Relaxed surfaces of SbSn5V10Nb8H2 (Pmmm)

Miller indices refer to the conventional cell with roughly a = 5.1 Å, b = 5.1 Å, c = 15.3 Å. A slab's termination, or an adsorbate's site, needn't be the most stable one. Unless it was free, the lattice is the bulk crystal's, which may come from another functional.

A (001) slab (4 H, 16 Nb, 2 Sb, 10 Sn and 20 V atoms), relaxed in PBEsol with the first 16 atoms held:
52
Lattice="5.1223 0 0 0 10.2504 0 0 0 28.6169" pbc="T T F"
Nb 0 2.563 12.381
Nb 0 7.688 12.381
V 1.393 0 13.616
V 3.729 0 13.616
Sn 2.561 2.563 13.616
V 1.393 5.125 13.616
V 3.729 5.125 13.616
Sn 2.561 7.688 13.616
Nb 0 2.563 14.851
Nb 0 7.688 14.851
Sn 0 0 16.114
V 2.561 1.188 16.065
V 2.561 3.937 16.065
Sn 0 5.125 16.114
V 2.561 6.313 16.065
V 2.561 9.063 16.065
Nb 0 3.693 7.373
Nb 0 6.557 7.373
Sn 2.561 2.634 8.409
Sn 2.561 7.616 8.409
V 1.625 0 8.936
V 3.498 0 8.936
V 1.323 5.125 8.949
V 3.799 5.125 8.949
Nb 0 2.594 9.758
Nb 0 7.656 9.758
V 2.561 1.32 11.121
V 2.561 3.861 11.121
V 2.561 6.389 11.121
V 2.561 8.93 11.121
Sn 0 0 11.182
Sn 0 5.125 11.282
Nb 0 2.562 17.346
Nb 0 7.688 17.346
Sn 2.561 2.561 18.45
Sn 2.561 7.69 18.45
V 1.321 0 18.611
V 3.801 0 18.611
V 1.325 5.125 18.611
V 3.797 5.125 18.611
Nb 0 2.562 20.026
Nb 0 7.688 20.026
Nb 2.561 1.289 20.972
Nb 2.561 3.835 20.969
Nb 2.561 6.415 20.969
Nb 2.561 8.961 20.972
Sb 0 0 21.178
Sb 0 5.125 21.179
H 1.225 2.563 21.614
H 3.898 2.563 21.614
H 1.225 7.687 21.614
H 3.898 7.687 21.614

A (011) slab (6 H, 24 Nb, 3 Sb, 15 Sn and 30 V atoms), relaxed in PBEsol with the first 30 atoms held:
78
Lattice="5.1223 0 0 0 16.0606 0 0 0 28.9576" pbc="T T F"
Sb 0 3.271 11.853
Sn 2.561 11.301 11.853
Nb 0 10.131 12.247
V 2.561 14.061 12.375
V 1.278 0.815 12.68
V 3.845 0.815 12.68
Nb 2.561 3.669 13.034
Nb 0 7.779 13.039
Sn 2.561 6.64 13.423
Sn 0 14.486 13.485
Nb 0 5.4 13.84
V 2.561 9.419 13.937
H 1.252 4.089 14.282
H 3.871 4.089 14.282
V 1.393 12.119 14.282
V 3.729 12.119 14.282
V 2.561 14.819 14.626
Nb 0 2.777 14.723
Sn 2.561 1.537 15.141
Sn 0 9.752 15.079
Nb 0 0.399 15.524
Nb 2.561 4.509 15.529
V 1.278 7.363 15.883
V 3.845 7.363 15.883
V 2.561 10.178 16.189
Nb 0 14.107 16.316
Sb 0 4.907 16.71
Sn 2.561 12.937 16.71
Nb 0 11.767 17.104
V 2.561 15.696 17.232
Nb 0 9.312 7.755
V 2.561 11.127 7.928
Nb 2.561 1.389 8.038
Nb 0 6.494 8.17
V 1.432 14.986 8.264
V 3.69 14.986 8.264
Sn 2.561 5.282 8.441
Sn 0 12.552 8.356
H 1.253 2.536 8.9
H 3.87 2.536 8.9
V 2.561 8.112 9.049
Nb 0 4.058 9.084
Nb 0 1.222 9.642
V 1.306 10.427 9.633
V 3.817 10.427 9.633
V 2.561 13.169 9.668
Sn 0 8.084 10.313
Nb 2.561 2.955 10.389
Sn 2.561 0.006 10.482
Nb 0 14.827 10.595
V 1.269 5.734 11.017
V 3.853 5.734 11.017
V 2.561 8.536 11.402
Nb 0 12.473 11.402
V 1.302 2.478 17.615
V 3.82 2.478 17.615
Nb 0 9.397 17.917
Nb 2.561 5.252 18.08
Sn 2.561 8.185 18.114
Sn 0 0.07 18.239
Nb 0 6.991 18.809
V 2.561 10.971 18.772
V 1.307 13.767 19.101
V 3.815 13.767 19.101
V 2.561 0.44 19.439
H 1.348 5.756 19.476
H 3.774 5.756 19.476
Nb 0 4.342 19.558
Sn 0 11.49 20.028
Sn 2.561 3.133 20.186
Nb 0 1.852 20.282
V 1.375 9.143 20.391
V 3.747 9.143 20.391
Nb 2.561 6.727 20.631
V 2.561 12.015 20.69
Nb 0 15.431 20.872
Sn 2.561 14.582 21.496
Sb 0 7.162 21.76

A (010) slab (8 H, 32 Nb, 4 Sb, 20 Sn and 40 V atoms), relaxed in PBEsol with the first 46 atoms held:
104
Lattice="10.2446 0 0 5.1223 15.2209 0 0 0 25.0889" pbc="T T F"
H 1.252 0 11.199
H 3.871 0 11.199
H 6.374 0 11.199
H 8.993 0 11.199
Nb 5.122 1.384 11.199
Nb 10.245 1.384 11.199
Sn 2.561 2.692 11.199
Sn 7.683 2.692 11.199
Nb 5.122 3.894 11.199
Nb 10.245 3.894 11.199
Nb 5.122 6.376 11.199
Nb 10.245 6.376 11.199
Sn 2.561 7.61 11.199
Sn 7.683 7.61 11.199
Nb 5.122 8.845 11.199
Nb 10.245 8.845 11.199
Nb 5.122 11.327 11.199
Nb 10.245 11.327 11.199
Sn 7.683 12.529 11.199
Sn 12.806 12.529 11.199
Nb 5.122 13.837 11.199
Nb 10.245 13.837 11.199
Nb 2.561 0 12.515
Nb 7.683 0 12.515
V 2.561 5.162 12.574
V 7.683 5.162 12.574
V 7.683 10.059 12.574
V 12.806 10.059 12.574
Sb 0 0 13.761
Sb 5.122 0 13.761
V 1.278 2.592 13.761
V 3.845 2.592 13.761
V 6.4 2.592 13.761
V 8.967 2.592 13.761
Sn 5.122 5.113 13.761
Sn 10.245 5.113 13.761
V 3.729 7.61 13.761
V 6.515 7.61 13.761
V 8.852 7.61 13.761
V 11.637 7.61 13.761
Sn 5.122 10.108 13.761
Sn 10.245 10.108 13.761
V 6.4 12.629 13.761
V 8.967 12.629 13.761
V 11.522 12.629 13.761
V 14.089 12.629 13.761
Nb 12.806 13.823 7.342
V 2.561 5.971 7.662
V 12.806 10.974 7.667
Sn 5.166 5.204 8.445
Sn 10.201 5.204 8.445
Sn 5.161 10.068 8.433
Sn 10.206 10.068 8.433
Sb 5.137 15.039 8.397
Sb 10.23 15.039 8.397
V 6.042 2.531 8.838
V 9.325 2.531 8.838
V 0.942 2.562 8.833
V 4.18 2.562 8.833
V 3.784 7.604 8.832
V 6.534 7.636 8.847
V 8.833 7.636 8.847
V 11.583 7.604 8.832
V 6.538 12.56 8.82
V 8.828 12.56 8.82
V 11.446 12.537 8.902
V 14.166 12.537 8.902
V 7.683 10.082 9.749
Nb 7.683 15.071 9.701
Nb 12.806 15.121 9.718
V 2.561 5.21 9.829
V 7.683 5.281 9.807
V 12.806 10.128 9.817
V 7.683 5.053 15.027
V 2.561 5.159 14.981
V 12.806 9.973 14.984
V 7.683 10.114 15.023
Nb 2.561 0.059 15.106
Nb 12.806 15.106 15.253
Nb 5.239 3.857 16.18
Nb 10.128 3.857 16.18
Nb 5.126 6.308 16.222
Nb 10.241 6.308 16.222
Nb 5.123 8.857 16.196
Nb 10.244 8.857 16.196
Nb 5.232 11.323 16.206
Nb 10.135 11.323 16.206
Nb 5.107 13.907 16.236
Nb 10.26 13.907 16.236
Nb 5.001 1.257 16.27
Nb 10.365 1.257 16.27
Sn 7.683 7.577 16.343
Sn 7.683 2.468 16.372
Sn 2.561 2.792 16.427
Sn 12.806 12.407 16.373
Sn 7.683 12.708 16.375
Sn 2.561 7.574 16.475
H 6.485 0.008 16.789
H 8.882 0.008 16.789
V 7.683 5.002 17.209
V 7.683 10.137 17.195
Nb 2.561 0.118 17.583
H 0.591 0.016 17.77
H 4.531 0.016 17.77

A (123) slab (10 H, 40 Nb, 5 Sb, 25 Sn and 50 V atoms), relaxed in PBEsol:
130
Lattice="11.4551 0 0 2.2879 16.7017 0 0 0 24.2739" pbc="T T F"
H 2.006 12.8 7.034
Nb 12.899 10.946 7.581
Nb 3.476 0.357 7.745
Nb 8.353 5.665 7.668
Sb 6.745 13.155 7.735
Sn 2.171 7.574 7.848
V 5.641 10.276 7.798
H 11.334 12.479 7.848
Nb 3.791 12.881 7.831
Nb 9.583 13.547 7.789
Sn 9.026 2.096 7.893
Sn 5.694 4.587 7.894
V 1.006 5.011 7.929
Sn 10.297 9.752 7.903
Sn 3.278 15.745 7.851
V 10.158 16.246 7.955
V 10.833 7.042 8.126
V 5.076 7.51 8.177
V 6.164 1.838 8.329
V 0.454 1.911 8.256
Nb 12.51 13.936 8.445
Nb 3.379 2.77 8.535
Nb 7.888 8.187 8.462
V 3.653 9.863 8.704
V 8.143 15.615 8.726
V 10.46 4.38 8.782
H 9.113 12.283 9.133
Nb 7.995 10.686 9.34
Nb 12.516 16.448 9.432
Nb 3.395 5.233 9.46
V 5.608 15.115 9.452
V 12.549 9.468 9.647
V 7.895 4.003 9.66
Nb 10.854 11.93 9.817
Nb 5.134 11.989 9.876
V 1.674 0.848 10.003
V 7.366 0.877 10.013
V 6.353 6.358 10.008
V 12.017 6.38 10.007
Sb 2.292 11.977 10.054
Sn 4.475 0.866 10.239
Sn 1.205 3.607 10.245
Sn 9.168 6.443 10.186
Sn 5.823 9.061 10.246
Sn 10.371 14.812 10.238
Nb 10.32 1.996 10.547
V 5.735 3.35 10.506
Nb 3.462 7.49 10.52
H 6.892 11.689 10.519
Nb 8.008 13.192 10.475
V 3.374 14.554 10.489
V 10.33 8.927 10.655
V 12.642 14.061 11.491
V 3.44 3.016 11.619
Nb 10.263 4.292 11.618
V 8.09 8.522 11.617
Nb 3.427 9.789 11.621
H 4.621 11.279 11.557
Nb 7.979 15.465 11.606
V 7.434 5.391 12.045
Nb 11.968 10.988 12.034
Sn 8.023 2.69 12.137
Sn 4.663 5.491 12.142
Sb 9.167 11.041 12.137
Sn 5.682 13.957 12.094
V 4.981 16.628 12.099
Sn 13.672 16.591 12.132
V 1.898 5.455 12.174
Sn 1.197 8.125 12.18
Nb 6.366 11.095 12.24
V 10.901 16.691 12.229
Nb 5.783 1.089 12.656
V 1.152 2.364 12.655
Nb 10.355 6.618 12.668
H 2.258 10.803 12.717
Nb 3.452 12.293 12.653
V 10.244 13.56 12.657
V 5.693 8.022 12.783
V 8.004 13.155 13.619
Nb 5.727 3.385 13.727
V 10.311 2.031 13.767
V 3.506 7.528 13.785
Nb 10.326 8.89 13.799
H 11.443 10.393 13.755
Nb 3.418 14.592 13.754
Sn 3.386 1.773 14.029
Sn 11.571 4.515 14.034
Sn 7.963 7.27 14.036
Sn 12.511 13.021 14.028
Sn 9.166 15.639 14.088
Sb 4.587 10.106 14.22
V 2.917 4.532 14.271
V 8.681 4.503 14.261
V 6.317 15.702 14.267
V 11.981 15.725 14.266
Nb 1.745 10.093 14.398
Nb 7.48 10.153 14.456
V 8.152 1.378 14.614
V 5.785 12.614 14.627
Nb 1.197 0.148 14.814
Nb 5.818 5.634 14.842
V 1.271 6.967 14.822
Nb 10.34 11.396 14.934
H 9.221 9.799 15.141
V 5.586 1.001 15.491
V 10.191 6.467 15.548
V 3.226 12.219 15.57
Nb 1.213 2.611 15.739
Nb 5.824 8.146 15.829
Nb 10.446 13.895 15.812
V 9.883 3.543 15.944
V 4.137 3.469 16.018
V 13.259 14.573 16.097
V 7.501 15.04 16.147
V 3.585 0.369 16.345
V 8.177 5.836 16.319
Sn 10.352 0.794 16.38
Sn 7.021 3.285 16.381
Sn 3.602 6.337 16.423
Nb 3.089 9.201 16.443
H 7 9.603 16.426
Sn 8.037 12.33 16.371
Sn 4.708 14.508 16.426
Nb 1.115 5.024 16.529
Nb 8.751 8.535 16.485
Sb 11.589 8.927 16.539
V 12.694 11.806 16.476
Nb 9.982 16.417 16.606
Nb 5.435 11.136 16.693
H 4.873 9.282 17.24
